Relaxed structures: I41/amd ScVO4(100) on P63/mmc MoTe2(0001)

1 cell of ScVO4(100) on 4 of MoTe2(0001), with [001] along [1-100]; the film is strained by +4.7% and +0.4% in the plane and −1.2% along its normal. The learned potential PET-MAD placed the film on the substrate, for up to three pairs of terminations. DFT then relaxed up to 6 Å on each side of the interface, with the rest of the substrate held and the rest of the film rigid, and the same atoms of each slab alone.

The interface (16 Mo, 48 O, 12 Sc, 32 Te and 12 V atoms), relaxed in r2SCAN+rVV10:
120
Lattice="0 6.1415 0 -7.0916 0 0 0 0 60.48" pbc="T T F"
Te -5.324 1.024 6.988
Te -1.778 1.024 6.988
Te -3.551 4.094 6.988
Te -0.005 4.094 6.988
Mo -3.553 2.048 8.778
Mo -0.007 2.048 8.778
Mo -5.326 5.119 8.778
Mo -1.78 5.119 8.778
Te -5.325 1.024 10.572
Te -1.779 1.024 10.572
Te -3.552 4.094 10.572
Te -0.006 4.094 10.572
Te -3.546 2.047 14.05
Te 0 2.047 14.05
Te -5.319 5.118 14.05
Te -1.773 5.118 14.05
Mo -5.319 1.024 15.845
Mo -1.773 1.024 15.845
Mo -3.546 4.094 15.845
Mo 0 4.094 15.845
Te -3.546 2.047 17.64
Te 0 2.047 17.64
Te -5.319 5.118 17.64
Te -1.773 5.118 17.64
Te -5.319 1.024 21.169
Te -1.773 1.024 21.169
Te -3.546 4.094 21.169
Te 0 4.094 21.169
Mo -3.546 2.047 22.965
Mo 0 2.047 22.965
Mo -5.319 5.118 22.965
Mo -1.773 5.118 22.965
Te -5.319 1.024 24.76
Te -1.773 1.024 24.76
Te -3.546 4.094 24.76
Te 0 4.094 24.76
Te -0.038 2.008 28.245
Te -5.354 5.09 28.241
Te -1.815 5.09 28.241
Te -3.584 2.012 28.251
Mo -5.358 0.992 30.044
Mo -1.81 0.992 30.044
Mo -3.585 4.061 30.038
Mo -0.04 4.059 30.026
Te -3.585 2.009 31.846
Te -0.039 2.022 31.842
Te -5.368 5.08 31.811
Te -1.805 5.08 31.811
O -0.058 4.403 34.387
O -3.599 5.299 34.388
O -5.814 0.584 35.471
O -1.386 0.59 35.468
O -4.939 2.975 35.477
O -2.274 2.967 35.478
V -3.604 4.064 35.533
V -0.056 5.632 35.534
Sc -3.6 0.894 35.643
Sc -0.06 2.657 35.633
O -0.064 4.546 36.896
O -3.6 5.153 36.894
O -3.612 1.431 37.63
O -0.058 2.12 37.626
V -0.063 0.971 38.915
V -3.608 2.583 38.918
O -4.942 3.634 38.92
O -2.261 3.614 38.928
Sc -0.056 4.016 38.914
Sc -3.615 5.677 38.915
O -5.82 6.062 38.921
O -1.411 6.08 38.927
O -3.632 1.452 40.208
O -0.04 2.102 40.206
O -0.078 4.514 40.955
O -3.594 5.177 40.957
O -5.804 0.562 42.256
O -1.385 0.554 42.251
Sc -3.617 0.957 42.254
Sc -0.06 2.589 42.255
O -4.961 2.989 42.259
O -2.285 2.997 42.252
V -3.618 4.047 42.255
V -0.054 5.644 42.253
O -0.087 4.523 43.555
O -3.586 5.173 43.554
O -3.623 1.443 44.303
O -0.048 2.107 44.305
V -0.072 0.976 45.602
V -3.599 2.574 45.6
O -4.931 3.625 45.598
O -2.258 3.633 45.604
Sc -0.071 4.027 45.602
Sc -3.606 5.659 45.603
O -5.831 6.068 45.6
O -1.416 6.06 45.607
O -3.632 1.452 46.903
O -0.04 2.102 46.901
O -0.078 4.514 47.651
O -3.594 5.177 47.652
O -5.816 0.55 48.938
O -1.397 0.56 48.939
O -4.949 3.001 48.94
O -2.276 2.988 48.94
V -3.608 4.043 48.938
V -0.065 5.647 48.937
Sc -3.607 0.966 48.957
Sc -0.065 2.579 48.957
O -0.069 4.496 50.222
O -3.605 5.194 50.222
O -3.607 1.456 50.991
O -0.059 2.09 50.992
Sc -0.061 3.931 52.196
Sc -3.612 5.745 52.198
V -0.063 0.987 52.363
V -3.607 2.556 52.364
O -4.936 3.653 52.404
O -2.275 3.652 52.408
O -5.825 6.032 52.406
O -1.398 6.04 52.407
O -3.613 1.322 53.497
O -0.06 2.221 53.496

The strained slab of I41/amd ScVO4(100) alone (48 O, 12 Sc and 12 V atoms), relaxed in r2SCAN+rVV10:
72
Lattice="0 6.1415 0 -7.0916 0 0 0 0 33.6" pbc="T T F"
O -0.075 4.387 7.232
O -3.613 5.289 7.232
O -5.825 0.572 8.334
O -1.396 0.581 8.333
O -4.958 2.969 8.338
O -2.294 2.951 8.332
V -3.62 4.054 8.369
V -0.068 5.622 8.368
Sc -3.607 0.851 8.527
Sc -0.076 2.681 8.526
O -0.077 4.535 9.743
O -3.609 5.144 9.743
O -3.62 1.414 10.508
O -0.07 2.123 10.507
V -0.071 0.966 11.788
V -3.618 2.572 11.788
O -4.951 3.628 11.785
O -2.274 3.611 11.793
Sc -0.068 4.02 11.775
Sc -3.621 5.658 11.776
O -5.829 6.053 11.786
O -1.415 6.069 11.794
O -3.641 1.445 13.08
O -0.048 2.095 13.078
O -0.086 4.507 13.827
O -3.602 5.171 13.829
O -1.394 0.547 15.123
O -5.812 0.555 15.128
Sc -3.626 0.95 15.126
Sc -0.068 2.582 15.127
O -4.97 2.982 15.131
O -2.294 2.991 15.124
V -3.627 4.04 15.127
V -0.062 5.638 15.125
O -0.095 4.516 16.427
O -3.594 5.166 16.426
O -3.632 1.437 17.175
O -0.056 2.1 17.177
V -0.081 0.969 18.474
V -3.608 2.567 18.472
O -4.94 3.618 18.47
O -2.266 3.626 18.476
Sc -0.08 4.021 18.474
Sc -3.614 5.653 18.475
O -5.84 6.061 18.472
O -1.424 6.053 18.479
O -3.641 1.445 19.775
O -0.048 2.095 19.773
O -0.086 4.507 20.523
O -3.602 5.171 20.524
O -5.825 0.543 21.81
O -1.405 0.553 21.811
Sc -3.615 0.96 21.829
Sc -0.073 2.573 21.829
O -4.958 2.994 21.812
O -2.285 2.981 21.812
V -3.616 4.037 21.81
V -0.073 5.64 21.809
O -0.078 4.489 23.094
O -3.614 5.188 23.094
O -3.616 1.449 23.863
O -0.068 2.084 23.864
Sc -0.069 3.924 25.068
Sc -3.621 5.739 25.07
V -0.071 0.98 25.235
V -3.615 2.549 25.236
O -4.945 3.646 25.276
O -2.284 3.645 25.28
O -5.833 6.025 25.277
O -1.406 6.033 25.279
O -3.622 1.316 26.369
O -0.069 2.214 26.368
